Relaxed surfaces of Gd2La6O11 (Pm)

Miller indices refer to the conventional cell with roughly a = 6.8 Å, b = 3.9 Å, c = 12.2 Å, beta = 90.3°. A slab's termination, or an adsorbate's site, needn't be the most stable one. Unless it was free, the lattice is the bulk crystal's, which may come from another functional.

A (001) slab (4 Gd, 12 La and 22 O atoms, net moment 0.6 μB), relaxed in r2SCAN with the first 18 atoms held:
38
Lattice="6.7843 0 0 0 7.7962 0 0 0 27.9151" pbc="T T F"
O 2.254 0 11.832
O 2.254 3.898 11.832
O 5.634 1.949 11.862
O 5.634 5.847 11.862
La 4.505 0 12.518
La 1.112 1.949 12.456
La 4.505 3.898 12.518
La 1.112 5.847 12.456
O 6.778 0 14.058
O 3.379 1.949 14.052
O 6.778 3.898 14.058
O 3.379 5.847 14.052
La 2.254 0 15.51
La 2.254 3.898 15.51
La 5.655 1.949 15.554
La 5.655 5.847 15.554
O 1.129 1.949 16.222
O 1.129 5.847 16.222
O 3.37 1.949 8.47
La 2.303 0.108 9.32
La 5.488 1.949 9.345
La 2.303 3.79 9.32
La 5.688 5.847 9.42
O 1.025 1.949 10.04
O 1.094 5.847 10.002
O 4.547 3.971 10.08
O 4.547 7.723 10.08
O 4.495 3.924 16.271
O 4.495 7.77 16.271
O 2.174 0.093 17.976
O 2.174 3.806 17.976
O 5.689 1.949 18.066
O 5.812 5.847 18.062
Gd 1.072 1.949 18.453
Gd 1.327 5.847 18.505
Gd 4.406 4.052 18.556
Gd 4.406 7.643 18.556
O 3.395 5.847 19.329

A (001) slab (2 Gd, 6 La and 11 O atoms, net moment 0.1 μB), relaxed in r2SCAN with the first 8 atoms held:
19
Lattice="3.8981 0 0 0 6.7843 0 0 0 26.3533" pbc="T T F"
O 0 2.254 11.832
O 1.949 5.634 11.862
La 1.949 1.112 12.456
La 0 4.505 12.518
O 1.949 3.379 14.052
O 0 6.778 14.058
La 0 2.254 15.51
La 1.949 5.655 15.554
O 1.949 3.449 8.408
La 0 2.406 9.269
La 1.949 5.52 9.41
O 1.949 1.009 9.964
O 0 4.602 10.153
O 1.949 1.127 16.248
O 0 4.51 16.258
O 0 2.244 18.023
O 1.949 5.661 18.037
Gd 1.949 1.145 18.497
Gd 0 4.507 18.506

A (101) slab (4 Gd, 12 La and 22 O atoms), relaxed in r2SCAN with the first 16 atoms held:
38
Lattice="3.8981 0 0 0 14.035 0 0 0 26.4273" pbc="T T F"
La 1.949 3.416 11.475
La 0 10.533 11.452
O 0 5.268 11.732
O 1.949 12.372 11.681
Gd 0 0.242 11.894
La 1.949 7.212 11.933
O 0 8.312 12.63
O 1.949 1.259 12.674
O 1.949 3.927 13.775
O 0 10.946 13.754
La 0 5.094 14.413
La 1.949 12.084 14.356
O 1.949 6.915 14.69
Gd 1.949 1.947 14.907
La 0 8.803 14.932
O 1.949 9.924 15.601
O 0 7.52 7.856
O 1.949 0.631 7.98
La 1.949 8.656 8.395
La 0 1.758 8.499
O 1.949 3.738 8.898
La 0 5.49 9.029
Gd 1.949 12.771 9.107
O 1.949 6.606 9.697
O 0 13.647 9.752
O 1.949 9.333 10.673
O 0 2.227 10.775
O 0 2.943 15.563
O 1.949 12.627 16.626
O 0 5.534 16.682
O 1.949 1.469 17.334
La 1.949 6.678 17.374
La 0 13.812 17.397
O 0 8.364 17.481
Gd 0 3.537 17.715
La 1.949 10.569 17.849
O 1.949 4.486 18.359
O 0 11.661 18.467

A (100) slab (4 Gd, 12 La and 22 O atoms, net moment 0.4 μB), relaxed in r2SCAN with the first 13 atoms held:
38
Lattice="3.8981 0 0 0 12.2751 0 0 0 28.1109" pbc="T T F"
La 1.949 10.703 12.314
O 1.949 2.051 12.393
La 1.949 4.519 12.386
O 1.949 8.21 12.36
O 0 6.016 13.507
O 1.949 3.854 14.646
La 1.949 7.62 14.622
O 1.949 10.075 14.604
Gd 1.949 1.574 14.68
O 0 2.083 15.771
La 0 4.567 15.77
O 0 8.246 15.764
La 0 10.761 15.807
La 1.949 7.652 7.918
O 1.949 9.919 7.925
O 1.949 3.659 7.988
Gd 1.949 1.482 8.199
La 0 4.454 8.915
La 0 10.676 8.921
O 0 8.197 8.963
O 0 2.001 9.112
O 1.949 6.146 10.027
O 1.949 0.065 10.108
O 0 3.86 11.226
La 0 7.533 11.229
O 0 10.022 11.183
Gd 0 1.527 11.295
O 1.949 0.018 16.359
O 1.949 5.912 16.974
Gd 0 1.343 17.847
O 0 3.606 18.038
La 0 7.735 18.166
O 0 11.211 18.312
O 1.949 8.886 18.714
La 1.949 4.659 19.029
O 1.949 1.156 19.05
La 1.949 11.115 19.418
O 0 5.938 19.537

A (102) slab (6 Gd, 18 La and 33 O atoms, net moment 3 μB), relaxed in r2SCAN with the first 24 atoms held:
57
Lattice="3.8981 0 0 0 18.3122 0 0 0 29.1705" pbc="T T F"
O 0 12.247 12.231
O 0 3.079 12.255
O 0 9.077 12.368
O 0 15.103 12.44
O 0 5.931 12.465
La 1.949 16.376 12.641
La 1.949 7.242 12.725
Gd 0 4.374 14.15
La 0 13.458 14.249
O 1.949 14.735 14.52
O 1.949 2.504 14.565
O 1.949 5.589 14.558
O 1.949 11.594 14.632
O 1.949 17.651 14.645
O 1.949 8.47 14.735
La 0 0.69 14.944
La 0 9.781 14.961
Gd 1.949 6.964 16.447
La 1.949 16.015 16.476
O 0 8.114 16.803
O 0 17.282 16.779
O 0 14.112 16.915
O 0 1.826 16.988
O 0 10.966 17.012
O 0 9.901 7.964
O 0 0.609 8.119
La 1.949 11.1 8.147
O 0 3.537 8.237
La 1.949 2.164 8.25
La 0 8.343 9.766
Gd 0 17.705 9.761
O 1.949 9.706 10.01
O 1.949 12.583 9.996
O 1.949 6.801 10.149
La 0 4.682 10.246
O 1.949 15.764 10.239
O 1.949 0.465 10.321
O 1.949 3.404 10.294
La 0 14.004 10.362
La 1.949 10.986 11.927
Gd 1.949 2.005 11.988
La 1.949 3.11 17.225
La 1.949 12.266 17.208
Gd 0 9.359 18.66
La 0 0.143 18.799
O 1.949 7.462 18.886
O 1.949 16.489 18.99
O 1.949 4.479 19.145
O 1.949 10.587 19.073
O 1.949 1.509 19.169
O 1.949 13.491 19.183
La 0 5.877 19.484
La 0 14.771 19.455
Gd 1.949 11.986 20.848
La 1.949 3.053 21
O 0 13.051 21.099
O 0 4.245 21.205
